Relaxed surfaces of Ba4FeNiMo2O12 (P4/mmm)

Miller indices refer to the conventional cell with roughly a = 5.7 Å, c = 8.1 Å. A slab's termination, or an adsorbate's site, needn't be the most stable one. Unless it was free, the lattice is the bulk crystal's, which may come from another functional.

A (101) slab (16 Ba, 4 Fe, 8 Mo, 4 Ni and 48 O atoms, net moment 12 μB), relaxed in RPBE:
80
Lattice="10.0416 0 0 0 11.6312 0 0 0 25.282" pbc="T T F"
Fe 10.017 11.624 8.544
Ni 5.056 8.813 8.711
O 9.147 1.579 8.867
O 9.17 4.339 8.998
O 6.858 8.574 9.009
O 9.066 10.138 9.035
O 1.714 0.015 9.083
Ba 6.662 0.144 9.126
Ba 1.81 2.893 9.098
O 1.807 5.806 9.051
Ba 6.606 5.771 9.08
O 4.191 7.194 9.124
O 4.045 10.291 9.102
O 6.82 2.862 9.162
O 4.213 4.477 9.207
O 9.28 7.392 9.195
Ba 1.664 8.71 9.187
O 4.095 1.343 9.26
Mo 8.433 3.066 9.995
Mo 3.28 5.801 10.065
Mo 8.373 8.603 10.173
Mo 3.38 0.015 10.299
O 9.997 2.822 11.217
O 7.667 4.262 11.285
O 2.548 4.444 11.318
O 2.55 7.223 11.35
O 2.499 1.362 11.429
O 7.499 1.385 11.36
Ba 5.031 2.95 11.435
Ba 0.031 5.82 11.423
O 5.111 5.808 11.45
O 7.588 7.35 11.354
O 9.925 8.826 11.376
O 7.411 10.136 11.368
O 2.492 10.199 11.409
O 4.904 11.58 11.463
Ba 4.958 8.68 11.749
Ba 0.029 11.611 11.668
Fe 6.852 11.616 12.492
Ni 1.653 2.893 12.64
Ni 1.652 8.708 12.642
Fe 6.495 5.801 12.79
Ba 8.389 2.865 13.533
Ba 3.276 5.795 13.614
O 8.443 5.765 13.819
Ba 8.316 8.765 13.847
O 8.236 11.624 13.832
Ba 3.274 0.005 13.859
O 0.755 1.407 13.932
O 5.759 1.534 13.928
O 3.422 3.011 13.906
O 5.936 4.321 13.914
O 0.813 4.384 13.873
O 0.806 7.177 13.853
O 5.848 7.201 13.922
O 5.68 10.078 13.997
O 0.758 10.259 13.964
O 3.35 8.638 14.065
Mo 9.967 5.831 14.983
Mo 4.974 2.788 15.109
Mo 0.026 11.617 15.217
Mo 4.914 8.881 15.287
O 9.252 7.159 16.022
O 4.067 1.577 16.087
Ba 1.642 2.895 16.095
O 6.527 8.678 16.12
O 9.134 10.293 16.075
O 9.156 1.378 16.158
O 4.281 4.322 16.247
O 9.302 4.476 16.18
O 1.592 5.83 16.199
Ba 6.685 5.96 16.156
Ba 1.495 8.708 16.184
O 1.499 11.622 16.231
Ba 6.741 11.587 16.202
O 6.489 2.759 16.273
O 4.177 10.155 16.284
O 4.2 7.395 16.415
Ni 8.292 2.998 16.571
Fe 3.33 5.808 16.738

A (101) slab with O added as an adsorbate (16 Ba, 4 Fe, 8 Mo, 4 Ni and 49 O atoms, net moment 11.7 μB), relaxed in RPBE with the first 58 atoms held:
81
Lattice="10.0416 0 0 0 11.6312 0 0 0 25.282" pbc="T T F"
Fe 10.017 11.624 7.294
Ni 5.056 8.813 7.461
O 9.147 1.579 7.617
O 9.17 4.339 7.748
O 1.714 0.015 7.833
Ba 1.81 2.893 7.848
O 1.807 5.806 7.801
Ba 6.606 5.771 7.83
O 6.858 8.574 7.759
O 9.066 10.138 7.785
Ba 6.662 0.144 7.876
O 6.82 2.862 7.912
O 4.191 7.194 7.874
O 9.28 7.392 7.945
Ba 1.664 8.71 7.937
O 4.045 10.291 7.852
O 4.095 1.343 8.01
O 4.213 4.477 7.957
Mo 8.433 3.066 8.745
Mo 3.28 5.801 8.815
Mo 8.373 8.603 8.923
Mo 3.38 0.015 9.049
O 9.997 2.822 9.967
O 7.667 4.262 10.035
O 7.499 1.385 10.11
O 2.548 4.444 10.068
O 2.55 7.223 10.1
O 7.588 7.35 10.104
O 9.925 8.826 10.126
O 7.411 10.136 10.118
O 2.499 1.362 10.179
Ba 5.031 2.95 10.185
Ba 0.031 5.82 10.173
O 5.111 5.808 10.2
O 2.492 10.199 10.159
O 4.904 11.58 10.213
Ba 0.029 11.611 10.418
Ba 4.958 8.68 10.499
Fe 6.852 11.616 11.242
Ni 1.653 2.893 11.39
Ni 1.652 8.708 11.392
Fe 6.495 5.801 11.54
Ba 8.389 2.865 12.283
Ba 3.276 5.795 12.364
Ba 3.274 0.005 12.609
O 0.813 4.384 12.623
O 8.443 5.765 12.569
O 0.806 7.177 12.603
Ba 8.316 8.765 12.597
O 8.236 11.624 12.582
O 0.755 1.407 12.682
O 5.759 1.534 12.678
O 3.422 3.011 12.656
O 5.936 4.321 12.664
O 5.848 7.201 12.672
O 5.68 10.078 12.747
O 0.758 10.259 12.714
O 3.35 8.638 12.815
Mo 9.981 5.818 13.712
Mo 4.966 2.822 13.832
Mo 0.049 0.015 13.966
Mo 4.91 8.845 14.026
O 4.326 4.468 14.823
O 1.726 5.946 14.774
O 9.285 7.129 14.788
O 9.138 10.321 14.813
O 9.165 1.397 14.915
O 4.093 1.641 14.876
O 9.372 4.467 14.947
Ba 6.664 5.94 14.929
O 6.502 8.639 14.885
Ba 1.492 8.701 14.944
Ba 6.747 11.604 14.942
O 1.52 0.007 14.981
O 6.501 2.815 15.001
Ba 1.685 2.924 15.118
O 4.165 7.263 15.126
O 4.159 10.084 15.052
Ni 8.304 3.02 15.323
Fe 3.263 5.714 15.714
O 2.722 4.773 16.993

A (101) slab with CO added as an adsorbate (16 Ba, 1 C, 4 Fe, 8 Mo, 4 Ni and 49 O atoms, net moment 10.6 μB), relaxed in RPBE with the first 58 atoms held:
82
Lattice="10.0416 0 0 0 11.6312 0 0 0 25.282" pbc="T T F"
Fe 10.017 11.624 7.294
Ni 5.056 8.813 7.461
O 9.147 1.579 7.617
O 9.17 4.339 7.748
O 1.714 0.015 7.833
Ba 1.81 2.893 7.848
O 1.807 5.806 7.801
Ba 6.606 5.771 7.83
O 6.858 8.574 7.759
O 9.066 10.138 7.785
Ba 6.662 0.144 7.876
O 6.82 2.862 7.912
O 4.191 7.194 7.874
O 9.28 7.392 7.945
Ba 1.664 8.71 7.937
O 4.045 10.291 7.852
O 4.095 1.343 8.01
O 4.213 4.477 7.957
Mo 8.433 3.066 8.745
Mo 3.28 5.801 8.815
Mo 8.373 8.603 8.923
Mo 3.38 0.015 9.049
O 9.997 2.822 9.967
O 7.667 4.262 10.035
O 7.499 1.385 10.11
O 2.548 4.444 10.068
O 2.55 7.223 10.1
O 7.588 7.35 10.104
O 9.925 8.826 10.126
O 7.411 10.136 10.118
O 2.499 1.362 10.179
Ba 5.031 2.95 10.185
Ba 0.031 5.82 10.173
O 5.111 5.808 10.2
O 2.492 10.199 10.159
O 4.904 11.58 10.213
Ba 0.029 11.611 10.418
Ba 4.958 8.68 10.499
Fe 6.852 11.616 11.242
Ni 1.653 2.893 11.39
Ni 1.652 8.708 11.392
Fe 6.495 5.801 11.54
Ba 8.389 2.865 12.283
Ba 3.276 5.795 12.364
Ba 3.274 0.005 12.609
O 0.813 4.384 12.623
O 8.443 5.765 12.569
O 0.806 7.177 12.603
Ba 8.316 8.765 12.597
O 8.236 11.624 12.582
O 0.755 1.407 12.682
O 5.759 1.534 12.678
O 3.422 3.011 12.656
O 5.936 4.321 12.664
O 5.848 7.201 12.672
O 5.68 10.078 12.747
O 0.758 10.259 12.714
O 3.35 8.638 12.815
Mo 10.021 5.848 13.739
Mo 4.948 2.844 13.852
Mo 0.033 11.603 13.962
Mo 4.907 8.821 14.053
O 1.633 5.8 14.826
O 9.284 7.15 14.787
O 9.138 10.303 14.825
O 9.163 1.379 14.925
O 4.111 1.602 14.855
Ba 1.652 2.912 14.871
O 4.252 4.365 14.874
Ba 6.686 5.944 14.924
O 6.534 8.662 14.867
Ba 6.675 11.583 14.908
O 6.514 2.835 15.027
O 9.288 4.457 14.953
O 4.184 7.319 15.041
Ba 1.55 8.701 14.978
O 1.507 11.627 14.97
O 4.16 10.101 15.05
Ni 8.307 2.975 15.357
Fe 3.298 5.77 15.805
C 3.185 5.68 17.607
O 3.094 5.613 18.779
